Relaxed crystal structures

InGaGeS (I212121), relaxed in r2SCAN:
{"group": "I2_12_12_1", "cell": {"a": 5.713, "b": 5.827, "c": 11.919}, "sites": [["In", "4a", 0.7576, 0, 0.25], ["Ga", "4b", 0.25, 0.0058, 0], ["Ge", "4c", 0, 0.25, 0.1148], ["S", "4c", 0, 0.25, 0.6116]]}
